Relaxed structures: amorphous Sb35Ge20Sn15S30

A learned potential made each cell by melting and quenching, and DFT then relaxed it at 0 K.

A cell of the glass, with its volume free (Ge20S30Sb34Sn15), relaxed in r2SCAN+rVV10:
99
Lattice="14.0346 0 0 0 14.0346 0 0 0 14.0346" pbc="T T T"
Ge 5.141 12.045 0.418
S 11.716 7.844 0.521
S 1.531 13.095 0.572
Sn 1.742 10.008 0.659
Ge 12.453 1.04 0.831
S 5.57 0.381 0.874
Sb 10.252 2.655 0.92
Sb 2.456 3.039 1.109
S 1.075 7.491 1.051
Ge 10.142 6.685 1.646
Sb 9.522 11.001 1.737
S 13.423 10.717 1.908
Sb 6.533 8.366 1.976
Ge 3.939 1.115 2.289
Sn 13.203 8.298 2.734
Ge 4.495 11.473 2.777
Sb 6.254 5.637 2.908
Sb 2.354 13.111 2.951
Sb 8.289 13.308 2.998
Sb 10.637 4.482 3.113
Sb 13.083 0.162 3.279
Sb 0.664 2.555 3.296
Sb 9.079 8.569 3.271
Sb 3.816 8.901 3.372
Sb 3.449 5.531 3.51
S 7.171 2.501 3.641
Sb 13.436 5.078 3.566
Ge 5.106 1.919 4.319
Ge 6.23 12.219 4.376
Sb 11.041 1.769 4.625
S 1.531 9.069 4.553
Sb 7.551 6.723 5.307
Sb 9.782 13.357 5.434
Ge 5.553 8.505 5.553
Ge 5.538 0.051 5.816
Ge 1.629 2.577 5.793
Sb 8.294 3.115 5.813
Sb 4.001 3.824 5.752
Sn 1.982 6.852 5.778
S 12.057 10.108 5.986
S 8.931 10.235 5.995
Ge 6.738 10.596 6.185
Sb 1.153 13.951 6.202
Sb 13.911 4.553 6.415
S 11.239 6.562 6.444
Sn 0.618 10.635 6.772
Sb 7.788 0.611 7.167
Sb 11.823 2.583 7.297
Ge 3.58 13.734 7.323
Sb 6.674 4.935 7.393
Ge 12.094 8.385 7.42
S 3.192 9.991 7.5
Sb 4.192 7.644 7.654
Sn 10.488 11.392 7.778
S 0.199 8.368 8.008
Ge 10.855 4.997 8.162
Ge 8.645 7.87 8.191
Ge 4.138 11.693 8.623
Sb 6.784 11.521 8.709
S 2.309 3.281 8.841
Sb 0.165 0.351 8.897
S 5.818 2.482 9.044
S 10.662 8.986 9.075
S 13.817 11.93 9.231
Sb 3.006 1.039 9.566
Sn 9.662 1.841 9.707
Sb 8.748 5.595 9.738
S 12.511 5.506 9.755
Sb 6.621 8.898 9.882
Sn 4.282 4.561 9.966
S 9.703 13.477 10.418
S 3.409 11.59 10.792
Sn 13.915 3.411 10.913
Sn 2.754 8.82 10.962
Ge 6.216 1.985 11.155
Ge 10.968 6.236 11.385
S 6.271 13.831 11.401
S 11.623 2.213 11.456
Sn 0.908 12.27 11.487
S 2.241 6.104 11.805
S 8.077 2.897 11.958
Sb 8.544 9.338 11.986
S 4.539 3.038 12.245
S 0.602 9.841 12.313
S 5.911 6.065 12.607
Sn 4.005 13.791 12.601
Sn 9.334 0.037 12.831
Ge 11.208 4.051 12.798
Sn 13.639 6.95 12.828
S 4.052 8.927 13.225
S 13.456 4.352 13.387
S 11.871 13.341 13.496
Sb 0.802 1.284 13.581
Ge 7.324 7.576 13.57
Sb 7.744 11.558 13.635
Sb 3.553 6.591 13.802
Sn 11.871 10.719 13.897
Sn 6.686 3.925 14.003
S 8.83 5.904 13.965

A cell of the glass, with its volume free (Ge20S30Sb36Sn15), relaxed in r2SCAN+rVV10:
101
Lattice="13.9956 0 0 0 13.9956 0 0 0 13.9956" pbc="T T T"
Sb 7.018 9.51 0.03
Ge 2.851 13.281 0.436
S 4.194 11.42 0.499
Sb 0.519 9.047 0.599
Sb 7.184 2.167 0.725
S 0.681 12.59 0.839
Sb 11.903 3.128 0.931
Ge 9.039 7.993 0.933
S 5.485 5.881 0.961
Sb 8.157 11.909 1.206
Sb 7.876 5.54 1.522
Ge 11.2 0.756 1.856
Sn 4.809 8.563 2.047
Ge 0.576 5.047 2.109
Sb 12.876 7.178 2.13
Sb 4.588 2.455 2.241
S 11.613 10.593 2.307
Ge 9 1.504 2.677
Ge 6.111 12.933 2.84
Sb 3.564 13.894 2.953
S 2.383 6.377 3.065
Sb 13.341 0.235 3.346
Sb 10.111 8.756 3.255
S 9.306 3.553 3.609
S 2.922 9.676 3.69
S 6.147 10.822 3.747
Sn 11.862 4.259 3.792
S 7.805 6.572 3.9
Ge 12.045 11.881 4.071
Ge 5.597 7.03 4.296
Sb 2.42 4.1 4.354
Ge 1.513 8.049 4.597
Sb 7.831 0.162 4.695
Sb 5.945 2.542 4.78
S 12.306 1.916 4.922
S 10.115 12.328 5.167
Sn 8.537 10.166 5.387
S 13.249 10.576 5.488
Sn 12.409 7.924 5.64
Sn 4.418 10.633 5.629
S 1.885 1.737 5.795
S 0.575 4.891 5.898
Sn 1.811 13.207 5.898
Sb 4.714 5.007 6.014
S 5.96 8.488 6.129
Sn 9.583 2.638 6.309
S 10.879 5.052 6.288
Sb 4.868 0.576 6.584
S 2.811 7.453 6.586
S 10.374 8.887 7.047
Sn 8.753 6.417 7.122
Sn 13.824 2.302 7.163
S 13.514 13.662 7.219
S 7.603 3.925 7.498
Sn 11.616 11.209 7.463
Ge 1.273 6.19 7.665
S 7.293 11.483 7.74
Sb 7.507 0 7.769
S 13.451 7.438 8.048
Sb 4.492 2.86 8.388
Sn 5.02 7.57 8.445
Sn 12.115 4.583 8.608
S 2.694 13.185 8.594
S 0.07 10.717 8.724
S 10.645 2.424 8.81
S 3.928 9.878 9.054
Ge 0.444 12.926 9.242
Sb 1.855 2.482 9.5
S 9.872 5.878 9.486
S 7.324 8.388 9.493
Sn 8.567 3.565 9.848
Ge 1.891 5.12 9.936
Ge 7.408 10.643 9.901
Sb 10.489 13.411 9.95
Sn 1.447 9.124 10.083
Sb 6.07 1.302 10.275
Ge 4.137 13.372 10.401
Sb 4.482 5.13 10.725
Sb 10.002 10.683 10.661
Ge 5.021 10.986 10.739
Ge 12.918 13.513 11.327
Sb 13.005 2.241 11.361
Sn 9.036 7.457 11.352
Sb 13.807 5.482 11.64
S 1.824 11.194 11.723
Sb 2.611 0.863 12.091
Ge 9.425 0.524 12.203
Sb 13.102 8.244 12.184
S 7.647 5.538 12.297
Sb 4.716 2.836 12.507
Sb 10.383 3.049 12.467
Ge 3.665 10.19 12.703
Ge 5.762 6.828 12.761
Ge 13.759 11.553 12.948
Sb 7.03 13.687 13.222
Sb 10.282 10.648 13.511
Sb 1.703 4.626 13.652
Sb 2.964 7.834 13.749
Sb 11.226 13.341 13.673
Sb 11.213 6.708 13.768
Sb 0.387 2.089 13.897

A cell of the glass, with its volume free (Ge20S30Sb34Sn15), relaxed in r2SCAN+rVV10:
99
Lattice="13.8638 0 0 0 13.8638 0 0 0 13.8638" pbc="T T T"
Sb 9.623 2.276 0.024
Sb 13.521 10.708 0.113
Sb 1.409 8.073 0.235
Sb 2.654 2.539 0.607
Ge 3.306 12.068 0.706
Sb 0.159 4.054 1.009
Ge 11.503 9.418 1.316
Sb 6.572 0.314 1.449
Sb 6.674 11.262 1.498
Sb 4.25 5.974 1.621
Ge 2.585 9.931 1.845
Sb 11.668 0.048 2.182
S 10.195 3.54 2.253
Sb 1.485 6.195 2.399
Ge 12.285 2.659 2.616
Sn 5.45 3.262 2.608
Sn 9.549 6.144 2.714
S 10.687 11.054 2.72
Sb 4.006 13.831 2.733
S 12.068 7.854 2.808
Sb 4.744 8.613 2.895
Sb 0.581 13.579 3.027
Ge 8.515 10.629 3.38
S 7.378 4.67 3.613
S 8.11 8.432 3.725
Sb 0.905 10.835 3.866
S 7.093 1.191 4.463
S 4.107 4.113 4.762
Sb 5.101 12.059 4.802
S 12.112 2.744 4.879
Ge 8.528 3.026 5.045
Sn 12.096 9.625 5
Sn 12.627 5.266 5.073
S 3.804 7.883 5.072
S 9.977 5.874 5.35
Sn 1.802 6.312 5.526
S 8.588 11.341 5.483
Sn 10.257 13.315 5.466
Ge 9.485 8.289 5.656
Sn 5.981 5.783 5.782
Ge 2.644 11.589 5.807
Sb 13.799 0.54 5.886
S 1.375 2.757 5.924
Ge 5.599 0.564 6.032
Ge 3.621 2.256 6.046
S 0.063 8.199 6.267
S 12.199 12.06 6.748
S 2.033 13.443 6.939
S 7.251 3.628 7.053
S 7.803 7.796 7.192
Ge 5.179 9.565 7.227
S 2.785 10.109 7.532
S 12.721 5.073 7.645
S 9.235 0.005 7.693
Sn 9.37 5.781 7.976
S 2.325 6.042 8.228
Ge 6.257 1.766 8.259
S 4.058 2.695 8.266
Ge 13.303 7.292 8.347
S 6.158 11.391 8.254
S 12.663 1.77 8.383
Sn 10.039 2.269 8.435
S 11.004 7.956 8.402
Sn 0.845 3.608 8.466
Sn 4.748 5.397 8.557
Sn 8.393 10.295 8.713
Sn 11.399 12.287 9.198
S 4.921 8.167 9.268
Sn 1.82 11.661 9.497
S 13.344 10.393 9.613
Ge 13.286 0.425 10.16
Ge 6.87 8.61 10.477
Ge 10.707 7.161 10.596
Sn 2.563 7.637 10.59
Sb 2.208 0.716 10.724
Sb 5.264 12.905 10.74
Sb 8.003 6.199 10.82
Sb 8.12 12.322 11.034
Sb 9.297 1.034 11.081
Sb 13.445 6.782 11.433
S 10.586 9.404 11.424
Sb 6.882 2.741 11.53
Sb 4.688 4.868 11.469
Ge 12.94 9.449 11.647
S 2.438 10.162 11.58
Sb 2.042 3.474 11.81
Sb 10.881 3.903 11.811
Sb 12.93 2.018 12.353
Ge 4.385 11.034 12.504
Sb 5.097 0.938 12.878
Ge 3.906 7.033 13.007
Sb 5.887 8.847 12.984
Sb 11.948 13.082 13.251
Ge 9.634 9.232 13.549
Sb 1.473 13.83 13.54
Sb 8.67 6.689 13.619
Sb 11.642 5.883 13.703
Sb 9.026 11.882 13.716
S 7.559 3.67 13.783

A cell of the glass, with its volume free (Ge20S30Sb36Sn15), relaxed in r2SCAN+rVV10:
101
Lattice="14.0652 0 0 0 14.0652 0 0 0 14.0652" pbc="T T T"
Sb 9.873 5.99 0.108
Ge 8.413 10.283 0.105
Ge 4.065 2.63 0.195
S 10.05 1.77 0.43
Sn 4.458 11.265 0.452
Sb 12.314 11.369 0.722
Sn 5.99 6.864 0.934
Sb 0.98 12.249 0.961
Sn 12.243 2.879 1.386
Sn 6.205 13.605 1.37
Sb 12.864 7.424 1.495
Sn 7.967 2.836 1.672
Sb 1.688 7.852 1.966
S 7.851 11.023 2.302
S 8.493 7.453 2.368
Ge 3.771 2.253 2.617
Sn 9.991 13.308 2.644
S 4.122 0.042 2.935
S 1.493 2.373 2.943
S 6.232 5.102 2.868
S 7.765 0.577 3.119
S 5.2 8.691 3.09
Sb 11.53 9.287 3.222
S 9.989 4.147 3.339
S 11.825 1.172 3.43
Ge 7.429 9.11 3.38
Sb 2.133 10.299 3.439
Sb 0.867 4.778 3.57
Ge 4.802 3.911 4.217
Sn 0.689 0.227 4.43
Sn 8.158 5.552 4.549
Ge 13.829 9.777 4.548
Ge 11.25 2.936 4.806
Ge 3.093 5.55 4.936
S 9.971 12.164 4.992
Ge 4.55 7.692 5.122
S 5.832 11.635 5.242
S 0.035 7.577 5.287
Sn 5.193 0.071 5.396
S 6.627 3.319 5.431
Sb 11.646 7.248 5.355
S 8.309 9.055 5.44
Ge 13.488 3.749 5.648
S 2.892 9.23 5.627
S 2.699 13.324 5.952
Sb 11.813 13.27 6.158
S 0.173 1.766 6.389
S 10.012 2.255 6.533
Ge 13.2 10.997 6.632
S 3.602 2.446 6.825
Sn 7.846 11.238 6.792
Sn 6.789 7.307 6.997
Ge 2.796 4.594 7.22
Sn 4.03 11.153 7.16
Sb 11.382 9.25 7.426
Sb 12.676 5.166 7.769
Sn 5.874 3.124 7.911
S 4.771 5.455 8.115
S 5.998 9.576 8.089
Sn 2.639 0.538 8.338
Sb 1.811 7.451 8.521
Sb 1.037 10.956 8.562
Sn 11.296 2.743 8.706
S 4.927 13.533 8.761
Sb 8.188 13.987 8.834
S 8.764 7.836 8.913
Sb 11 13.456 8.917
Sb 1.012 4.778 9.362
Sb 13.418 8.679 9.446
Sb 8.475 4.426 9.505
Sb 14.032 1.305 10.137
Sb 10.534 10.897 10.239
Sb 10.759 6.232 10.282
Ge 8.037 11.917 10.636
Sb 5.969 10.065 10.655
Sb 14.038 12.525 10.698
S 3.804 1.891 10.799
Ge 7.69 8.04 10.879
Sb 8.003 1.988 11.013
Ge 5.301 0.111 11.053
Sb 4.18 5.232 11.239
Sb 3.001 7.87 11.156
Ge 6.87 5.714 11.269
Sb 0.559 6.504 11.942
Ge 12.268 1.017 12.129
S 3.886 12.431 12.2
Ge 10.293 2.466 12.321
Sb 9.964 8.234 12.35
Sb 1.945 1.903 12.533
Sb 11.793 4.639 12.529
Sb 11.204 12.609 12.482
Ge 1.784 13.237 12.611
Sb 13.117 9.055 13.118
Sb 8.398 12.848 13.152
S 7.568 5.086 13.388
S 6.202 9.721 13.479
Sb 1.869 9.701 13.822
S 6.066 1.615 13.948
Ge 3.944 5.08 13.926
S 13.473 1.091 14.034
Sb 1.321 4.787 14.017

A cell of the glass, with its volume free (Ge20S30Sb34Sn15), relaxed in r2SCAN+rVV10:
99
Lattice="13.9927 0 0 0 13.9927 0 0 0 13.9927" pbc="T T T"
S 13.031 3.517 0.32
S 2.073 5.699 0.317
Ge 11.241 1.945 0.402
Sb 8.115 4.26 0.413
S 12.67 0.115 0.912
Sb 5.14 11.21 0.908
S 9.722 7.047 1.031
Ge 7.947 8.443 1.009
S 2.014 9.444 1.054
Sn 1.155 1.7 1.15
S 13.038 6.89 1.431
Ge 4.441 13.72 1.367
S 12.205 10.64 1.516
Ge 11.051 12.585 1.518
Sb 3.107 3.875 1.56
Ge 7.584 12.03 1.58
Sb 5.529 7.446 1.703
S 2.342 13.655 2.132
Ge 12.585 4.823 2.208
Ge 8.065 0.379 2.353
Sn 1.503 7.272 2.425
Sb 6.395 4.839 2.632
Sn 11.203 8.365 2.721
Sb 10.188 3.665 2.897
Sn 0.392 11.214 2.932
Sb 8.511 10.077 3.12
Sb 5.716 1.007 3.325
Ge 13.888 2.08 3.59
S 0.21 4.364 3.731
Sb 4.223 10.762 3.67
Sb 10.131 13.573 3.895
Sb 6.193 8.746 4.216
S 0.225 9.064 4.338
Sb 8.569 5.637 4.361
Sb 11.478 1.99 4.824
S 12.867 12.248 4.854
Sb 1.91 1.226 5.16
Sb 3.736 6.231 5.222
Sb 4.691 3.494 5.304
Ge 11.928 6.835 5.311
Sb 5.263 12.903 5.265
Sn 2.373 9.413 5.815
Sb 7.983 12.257 5.936
S 10.728 8.734 6.121
Ge 0.433 13.217 6.211
Sb 7.276 4.141 6.473
S 10.917 5.283 6.845
Ge 1.702 5.552 6.834
Sn 12.713 10.307 6.788
S 13.869 6.985 6.864
S 1.829 11.62 6.99
Sb 5.898 6.648 7.163
Sb 1.298 2.952 7.391
Sb 7.422 10.02 7.69
S 11.135 12.341 7.782
Sb 4.097 2.741 8.031
S 5.021 10.657 7.975
Sn 9.586 7.247 8.115
Ge 4.695 13.027 8.091
Ge 12.877 13.85 8.076
Ge 12.376 2.395 8.349
Sb 7.334 13.935 8.284
Ge 12.69 5.579 8.488
S 2.535 8.563 8.974
S 10.208 1.876 9.37
Sb 4.826 5.241 9.4
Sb 2.129 6.18 9.424
S 11.717 7.447 9.548
Sn 9.069 4.239 9.579
Ge 8.043 11.751 9.687
S 0.045 12.941 9.799
Sb 10.636 11.014 10.042
Sn 5.073 8.721 10.138
Sn 0.444 9.744 10.114
Sn 2.013 1.227 10.451
S 13.507 2.596 10.479
Sb 5.101 0.336 10.87
Sb 7.047 2.573 10.977
S 8.401 7.478 11.273
Sb 12.258 12.931 11.491
Sn 11.417 1.931 11.612
S 2.723 3.519 11.619
Sb 6.268 11.106 11.619
S 2.208 11.001 11.726
S 10.345 4.422 11.773
Sn 10.819 6.986 12.143
S 0.351 8.08 12.143
Sn 0.601 5.09 12.2
Sb 6.158 4.942 12.405
S 4.085 7.909 12.42
Ge 7.983 9.24 12.608
S 10.09 10.159 12.694
S 1.549 0.483 12.906
Ge 2.242 9.025 12.863
Ge 4.302 3.281 13.28
Ge 5.219 1.007 13.416
Sn 0.451 12.187 13.485
Sb 9.244 12.423 13.46
Sb 7.871 1.452 13.78

A cell of the glass, with its volume free (Ge20S30Sb36Sn15), relaxed in r2SCAN+rVV10:
101
Lattice="14.0304 0 0 0 14.0304 0 0 0 14.0304" pbc="T T T"
S 11.999 5.913 0.052
Ge 13.265 2.707 0.171
S 0.597 0.839 0.647
Sb 3.658 5.031 0.57
S 6.637 12.14 0.672
S 8.652 4.962 1.007
Sb 1.124 11.108 0.961
Sb 6.346 1.568 1.105
S 11.269 1.978 1.09
S 10.128 8.582 1.089
Sb 6.481 7.688 1.154
Sb 4.119 9.325 1.236
Ge 13.341 13.077 1.195
Sn 8.17 10.213 1.434
Sb 2.081 7.341 1.586
S 0.113 3.987 1.914
S 10.105 11.919 1.855
S 2.784 12.533 2.083
Sn 10.919 4.571 2.228
Sn 9.054 0.365 2.457
Ge 6.769 3.751 2.76
S 13.085 9.283 2.772
Ge 10.832 8.845 3.307
Sb 5.886 6.245 3.543
Sb 5.061 0.57 3.625
Ge 13.553 2.486 3.657
S 8.695 3.17 3.847
Sn 3.037 4.358 3.899
Sn 13.716 6.303 3.926
Sb 13.135 13.268 3.868
S 11.131 6.692 4.06
Sb 8.105 9.816 4.288
Sb 5.45 11.14 4.369
Sn 2.085 13.465 4.444
S 7.299 13.858 4.428
S 1.761 2.079 4.495
S 5.199 2.912 4.475
Ge 13.349 10.649 4.539
Ge 10.495 13.657 4.605
Sb 3.912 8.749 4.666
S 13.064 4.1 5.344
Ge 1.45 9.692 5.488
Sb 8.019 5.999 5.554
Ge 9.547 11.554 5.74
S 10.704 1.346 6.054
Sn 8.058 2.008 6.131
S 0.366 7.764 6.101
S 2.781 4.838 6.504
Sb 11.769 10.454 6.755
S 0.075 0.14 6.948
S 6.344 4.711 6.872
Ge 5.532 11.786 6.936
Sn 0.778 3.119 6.975
Sb 7.416 8.34 7.142
Sb 4.463 0.211 7.153
Sb 10.923 7.762 7.228
Sb 4.567 7.799 7.344
Ge 1.856 6.611 7.704
Sb 1.711 10.881 7.928
Sn 11.731 13.783 7.939
Sb 8.013 11.473 7.999
S 9.569 4.032 8.135
Ge 4.226 10.226 8.289
S 8.284 13.904 8.581
S 0.049 5.436 8.72
Sn 1.82 13.738 8.726
Ge 7.51 4.654 8.813
Ge 12.973 7.413 8.928
Ge 6.179 0.408 9.242
Sb 3.7 3.018 9.358
S 12.172 1.841 9.518
Ge 9.974 8.188 9.733
Sb 7.448 7.202 9.833
Sb 0.989 8.985 9.902
Sn 9.642 2.26 9.996
S 13.362 12.675 10.107
Sb 3.333 5.673 10.356
Sb 6.397 2.732 10.566
Sb 5.534 10.151 10.604
S 11.674 7.011 10.779
Sb 10.186 10.664 10.893
Sb 1.756 1.676 11.056
Sb 5.308 12.963 11.324
Ge 12.867 0.582 11.381
Ge 13.851 10.883 11.447
S 9.975 3.988 11.895
Sn 12.543 4.484 12.002
Sb 9.993 13.892 12.272
Sb 3.762 8.668 12.446
S 8.281 10.325 12.443
Sb 1.657 4.798 12.499
Sb 5.348 6.232 12.534
S 1.671 11.643 12.564
Ge 7.616 12.526 12.701
Sb 1.035 7.654 12.99
Sb 11.959 9.91 13.076
Sn 2.975 0.1 13.213
Sb 4.649 2.551 13.187
Sn 9.62 6.578 13.318
Sn 9.108 2.418 13.748
Ge 11.305 12.37 14.019
